Relaxed structures from a DFT study of these cases:
- a 2-atom Au cluster on bare α-Al2O3(0001)
- a single Au adatom on bare α-Al2O3(0001)
- a 3-atom Au cluster on bare α-Al2O3(0001)
- a 4-atom Au cluster on bare α-Al2O3(0001)
- a 5-atom Au cluster on bare α-Al2O3(0001)
- a 6-atom Au cluster on bare α-Al2O3(0001)

They can include metastable forms and reference structures, such as a clean host or a free molecule. Learned potentials proposed many of the starting structures, and made any amorphous part.

A slab (Al56Au6O84), relaxed in rev-vdW-DF2 with the first 35 atoms held:
146
Lattice="12.5758 0 0 -6.2879 10.891 0 0 0 25.3" pbc="T T F"
Al 0.001 0 2
Al 8.085 1.556 2
Al 3.594 3.112 2
Al -0.897 4.668 2
Al 7.187 6.224 2
Al 2.696 7.78 2
Al -1.796 9.336 2
O 11.002 0.59 2.137
O 1.299 1.069 2.137
O 3.871 1.453 2.137
O 6.511 2.146 2.137
O 9.383 2.625 2.137
O -0.621 3.009 2.137
O 2.019 3.702 2.137
O 4.892 4.181 2.137
O 7.464 4.565 2.137
O -2.472 5.258 2.137
O 0.401 5.737 2.137
O 2.972 6.121 2.137
O 5.612 6.814 2.137
O -4.091 7.293 2.137
O -1.519 7.677 2.137
O 1.121 8.369 2.137
O 3.994 8.848 2.137
O 6.565 9.233 2.137
O -3.37 9.925 2.137
O -0.498 10.404 2.137
O 2.074 10.789 2.137
Al 5.39 1.038 3.002
Al 0.899 2.593 3.002
Al 8.984 4.149 3.002
Al 4.492 5.705 3.002
Al 0.001 7.261 3.002
Al -4.49 8.817 3.002
Al 3.594 10.373 3.002
Al 2.696 0.516 3.299
Al 10.778 2.072 3.305
Al 6.288 3.629 3.307
Al 1.799 5.19 3.308
Al -2.691 6.745 3.299
Al 5.389 8.299 3.307
Al 0.899 9.854 3.3
O 4.274 0.074 4.272
O 6.799 0.563 4.287
O 9.592 0.947 4.311
O -0.217 1.617 4.301
O 2.299 2.125 4.304
O 5.111 2.496 4.297
O 7.875 3.179 4.306
O 10.399 3.67 4.315
O 0.618 4.042 4.304
O 3.371 4.721 4.33
O 5.904 5.218 4.331
O 8.691 5.593 4.305
O -1.118 6.272 4.293
O 1.407 6.777 4.303
O 4.209 7.152 4.318
O 6.961 7.847 4.299
O -3.102 8.335 4.272
O -0.277 8.707 4.274
O 2.486 9.4 4.303
O 4.986 9.893 4.299
O -4.791 10.283 4.296
Al -1.798 9.335 5.146
Al 8.07 1.554 5.211
Al 3.614 3.097 5.217
Al -0.877 4.678 5.221
Al 7.189 6.246 5.212
Al 2.695 7.779 5.213
Al 6.271 10.881 5.206
Al 5.39 1.038 5.633
Al 0.902 2.591 5.563
Al 8.988 4.144 5.568
Al 0.007 7.265 5.635
Al -4.497 8.822 5.634
Al 3.592 10.37 5.624
Al 4.488 5.699 5.65
O -1.537 7.886 6.426
O -3.185 9.839 6.425
O -0.67 10.286 6.427
O 8.368 0.104 6.522
O 11.171 0.476 6.516
O 1.127 1.013 6.542
O 3.861 1.682 6.485
O 6.692 2.032 6.502
O 4.703 4.071 6.547
O -2.329 5.135 6.542
O 0.202 5.637 6.505
O 2.97 6.321 6.547
O 5.798 6.695 6.54
O 8.289 7.171 6.482
O 1.327 8.272 6.491
O 6.562 9.455 6.505
O 9.203 2.568 6.556
O -0.564 3.193 6.55
O 2.125 3.547 6.629
O 7.549 4.73 6.631
O 3.809 8.766 6.563
Al 0.857 9.85 7.445
Al 2.732 0.484 7.453
Al -2.684 6.797 7.452
Al 10.782 2.063 7.558
Al 6.266 3.583 7.591
Al 1.769 5.23 7.592
Al 5.412 8.304 7.558
Al -1.792 9.337 7.71
Al 8.043 1.529 7.831
Al 7.184 6.265 7.85
Al 2.67 7.775 7.832
Al -6.272 10.871 7.82
Al 3.622 3.09 7.857
Al -0.895 4.713 7.854
Al 0.891 2.627 8.37
Al 8.948 4.129 8.384
O -2.958 8.265 8.533
O -0.277 8.875 8.537
O -2.15 10.876 8.539
O -2.032 3.573 8.647
O -4.732 10.445 8.642
O 6.916 0.416 8.665
O 9.587 1.135 8.687
O -0.386 1.519 8.657
O 2.462 1.97 8.723
O 5.112 2.624 8.729
O 7.662 3.049 8.7
O 0.614 4.282 8.704
O 3.195 4.633 8.713
O 6.065 5.12 8.707
O 8.731 5.821 8.725
O -1.297 6.259 8.653
O 1.52 6.717 8.721
O 4.209 7.372 8.71
O 6.831 7.792 8.71
O 5.193 9.778 8.719
O 2.281 9.319 8.753
Al 4.488 5.71 8.92
Al 3.622 10.38 8.863
Al 5.369 0.981 9.234
Al -0.036 7.308 9.227
Al -4.443 8.829 9.216
Au 2.66 0.721 10.748
Au -2.935 6.646 10.757
Au 1.006 9.736 10.807
Au 5.07 0.013 11.601
Au -0.831 7.988 11.595
Au -3.503 9.113 11.59

A slab (Al56Au6O84), relaxed in PBEsol with the first 35 atoms held:
146
Lattice="12.5758 0 0 -6.2879 10.891 0 0 0 25.3" pbc="T T F"
Al 0.001 0 2
Al 8.085 1.556 2
Al 3.594 3.112 2
Al -0.897 4.668 2
Al 7.187 6.224 2
Al 2.696 7.78 2
Al -1.796 9.336 2
O 11.002 0.59 2.137
O 1.299 1.069 2.137
O 3.871 1.453 2.137
O 6.511 2.146 2.137
O 9.383 2.625 2.137
O -0.621 3.009 2.137
O 2.019 3.702 2.137
O 4.892 4.181 2.137
O 7.464 4.565 2.137
O -2.472 5.258 2.137
O 0.401 5.737 2.137
O 2.972 6.121 2.137
O 5.612 6.814 2.137
O -4.091 7.293 2.137
O -1.519 7.677 2.137
O 1.121 8.369 2.137
O 3.994 8.848 2.137
O 6.565 9.233 2.137
O -3.37 9.925 2.137
O -0.498 10.404 2.137
O 2.074 10.789 2.137
Al 5.39 1.038 3.002
Al 0.899 2.593 3.002
Al 8.984 4.149 3.002
Al 4.492 5.705 3.002
Al 0.001 7.261 3.002
Al -4.49 8.817 3.002
Al 3.594 10.373 3.002
Al 2.695 0.522 3.297
Al 10.78 2.074 3.296
Al 6.288 3.629 3.295
Al 1.798 5.182 3.294
Al -2.698 6.74 3.297
Al 5.393 8.3 3.296
Al 0.901 9.858 3.291
O 4.269 0.071 4.287
O 6.783 0.559 4.278
O 9.601 0.933 4.278
O -0.213 1.624 4.29
O 2.291 2.12 4.284
O 5.101 2.495 4.289
O 7.873 3.182 4.282
O 10.383 3.668 4.293
O 0.606 4.058 4.303
O 3.375 4.731 4.289
O 5.893 5.227 4.292
O 8.7 5.605 4.294
O -1.111 6.288 4.297
O 1.407 6.784 4.29
O 4.213 7.151 4.282
O 6.977 7.839 4.3
O -3.073 8.331 4.314
O -0.293 8.706 4.29
O 2.474 9.389 4.289
O 4.998 9.891 4.292
O -4.772 10.264 4.298
Al 0.001 0.006 5.195
Al 8.085 1.558 5.153
Al 3.583 3.107 5.189
Al -0.915 4.661 5.204
Al 7.19 6.214 5.196
Al 2.717 7.774 5.185
Al -1.791 9.364 5.191
Al 0.006 7.253 5.534
Al 5.389 1.055 5.626
Al 0.894 2.596 5.602
Al 8.984 4.144 5.624
Al 4.494 5.704 5.588
Al -4.489 8.81 5.605
Al 3.605 10.37 5.62
O 8.353 0.115 6.429
O 11.189 0.484 6.479
O 1.117 0.981 6.507
O 3.862 1.671 6.474
O 6.71 2.065 6.457
O 9.199 2.519 6.5
O -0.613 3.22 6.511
O 2.184 3.59 6.504
O 4.701 4.094 6.497
O 7.465 4.769 6.496
O -2.293 5.142 6.491
O 0.218 5.691 6.537
O 2.997 6.322 6.498
O 5.774 6.691 6.519
O 8.31 7.194 6.521
O 1.248 8.242 6.51
O 3.802 8.727 6.468
O 6.578 9.431 6.51
O -3.183 9.794 6.507
O -0.689 10.287 6.462
O -1.416 7.847 6.607
Al 0.903 9.898 7.415
Al 2.708 0.526 7.513
Al 10.761 2.05 7.521
Al 6.265 3.618 7.455
Al 1.811 5.179 7.531
Al -2.703 6.713 7.549
Al 5.374 8.311 7.518
Al 8.1 1.526 7.722
Al 3.606 3.086 7.791
Al -0.92 4.645 7.811
Al 7.188 6.205 7.796
Al 2.705 7.79 7.783
Al -1.79 9.373 7.822
Al 6.265 10.888 7.792
Al -0.023 7.244 8.291
O 6.911 0.476 8.543
O 2.304 9.361 8.548
O 4.108 0.002 8.646
O 5.142 2.67 8.621
O 7.703 3.083 8.647
O 1.568 6.684 8.617
O 5.131 9.791 8.649
O 9.582 1.108 8.652
O -0.42 1.516 8.669
O 2.485 1.994 8.672
Al 0.897 2.583 8.733
O -2.029 3.534 8.672
O 0.622 4.251 8.655
O 3.197 4.618 8.66
O 6.077 5.081 8.662
Al 4.496 5.704 8.694
O 8.698 5.794 8.684
O -1.312 6.173 8.661
O 4.208 7.379 8.684
O 6.771 7.736 8.664
O -2.906 8.229 8.665
Al -4.496 8.814 8.729
O -0.234 8.933 8.699
O -4.772 10.484 8.652
Al 9.026 4.171 9.066
Al 3.582 10.37 9.144
Al 5.384 1.045 9.156
Au 0.79 9.804 10.632
Au 7.607 2.905 10.766
Au 3.356 9.431 11.49
Au 5.663 1.004 11.631
Au 8.347 0.684 12.15
Au 8.447 3.089 13.166

A slab (Al56Au6O84), relaxed in rev-vdW-DF2 with the first 35 atoms held:
146
Lattice="12.5758 0 0 -6.2879 10.891 0 0 0 25.3" pbc="T T F"
Al 0.001 0 2
Al 8.085 1.556 2
Al 3.594 3.112 2
Al -0.897 4.668 2
Al 7.187 6.224 2
Al 2.696 7.78 2
Al -1.796 9.336 2
O 11.002 0.59 2.137
O 1.299 1.069 2.137
O 3.871 1.453 2.137
O 6.511 2.146 2.137
O 9.383 2.625 2.137
O -0.621 3.009 2.137
O 2.019 3.702 2.137
O 4.892 4.181 2.137
O 7.464 4.565 2.137
O -2.472 5.258 2.137
O 0.401 5.737 2.137
O 2.972 6.121 2.137
O 5.612 6.814 2.137
O -4.091 7.293 2.137
O -1.519 7.677 2.137
O 1.121 8.369 2.137
O 3.994 8.848 2.137
O 6.565 9.233 2.137
O -3.37 9.925 2.137
O -0.498 10.404 2.137
O 2.074 10.789 2.137
Al 5.39 1.038 3.002
Al 0.899 2.593 3.002
Al 8.984 4.149 3.002
Al 4.492 5.705 3.002
Al 0.001 7.261 3.002
Al -4.49 8.817 3.002
Al 3.594 10.373 3.002
Al 2.696 0.52 3.305
Al 10.781 2.074 3.303
Al 6.288 3.63 3.302
Al 1.798 5.184 3.303
Al -2.695 6.741 3.305
Al 5.392 8.3 3.303
Al 0.9 9.855 3.3
O 4.271 0.065 4.298
O 6.786 0.559 4.29
O 9.6 0.936 4.29
O -0.214 1.622 4.299
O 2.294 2.117 4.295
O 5.102 2.495 4.298
O 7.872 3.18 4.293
O 10.384 3.668 4.302
O 0.609 4.053 4.307
O 3.375 4.731 4.299
O 5.894 5.227 4.302
O 8.699 5.604 4.304
O -1.113 6.288 4.307
O 1.404 6.781 4.302
O 4.211 7.154 4.295
O 6.973 7.841 4.306
O -3.08 8.333 4.314
O -0.289 8.707 4.301
O 2.476 9.393 4.297
O 4.998 9.892 4.301
O -4.774 10.267 4.305
Al 0.001 0.005 5.204
Al 8.085 1.558 5.17
Al 3.585 3.108 5.197
Al -0.906 4.663 5.205
Al 7.189 6.22 5.203
Al 2.707 7.778 5.192
Al -1.793 9.348 5.201
Al 5.387 1.047 5.637
Al 0.896 2.593 5.621
Al 8.985 4.147 5.634
Al 4.492 5.707 5.61
Al 0.003 7.254 5.591
Al -4.491 8.816 5.621
Al 3.606 10.372 5.632
O 8.358 0.115 6.459
O 11.187 0.487 6.503
O 1.119 0.976 6.523
O 3.864 1.668 6.496
O 6.706 2.059 6.484
O 9.2 2.523 6.522
O -0.617 3.214 6.523
O 2.19 3.592 6.518
O 4.704 4.089 6.508
O 7.464 4.768 6.516
O -2.292 5.148 6.51
O 0.221 5.66 6.54
O 2.986 6.325 6.515
O 5.78 6.698 6.531
O 8.307 7.193 6.526
O 1.273 8.254 6.52
O 3.808 8.733 6.493
O 6.573 9.434 6.522
O -3.189 9.807 6.519
O -0.683 10.287 6.489
O -1.464 7.869 6.581
Al 0.907 9.889 7.434
Al 2.705 0.524 7.525
Al 10.766 2.053 7.535
Al 6.263 3.622 7.467
Al 1.811 5.178 7.526
Al -2.7 6.729 7.534
Al 5.38 8.312 7.528
Al 8.098 1.526 7.75
Al 3.606 3.09 7.806
Al -0.908 4.646 7.806
Al 7.186 6.212 7.809
Al 2.707 7.794 7.792
Al -1.794 9.367 7.821
Al 6.272 10.889 7.809
O 6.913 0.471 8.587
O 5.141 2.672 8.647
Al -0.009 7.237 8.627
O 2.303 9.354 8.598
O 9.583 1.11 8.681
O -0.411 1.518 8.699
O 2.482 2 8.699
O 7.708 3.09 8.677
O -2.019 3.543 8.693
O 0.623 4.254 8.684
O 3.2 4.621 8.685
O 6.074 5.091 8.694
O 8.702 5.803 8.694
O -1.319 6.164 8.697
O 1.593 6.679 8.672
O 4.21 7.376 8.706
O 6.78 7.741 8.693
O -2.903 8.231 8.694
O -0.247 8.939 8.744
O 5.136 9.791 8.671
O -4.771 10.479 8.686
O -2.18 10.885 8.665
Al 0.898 2.589 8.845
Al 4.495 5.705 8.823
Al -4.49 8.815 8.841
Al 9.033 4.181 9.073
Al 5.375 1.044 9.18
Al 3.592 10.373 9.17
Au 0.854 9.854 10.728
Au 7.554 2.991 10.821
Au 3.466 9.569 11.586
Au 5.589 1.012 11.675
Au 8.343 0.793 12.274
Au 8.335 3.248 13.267
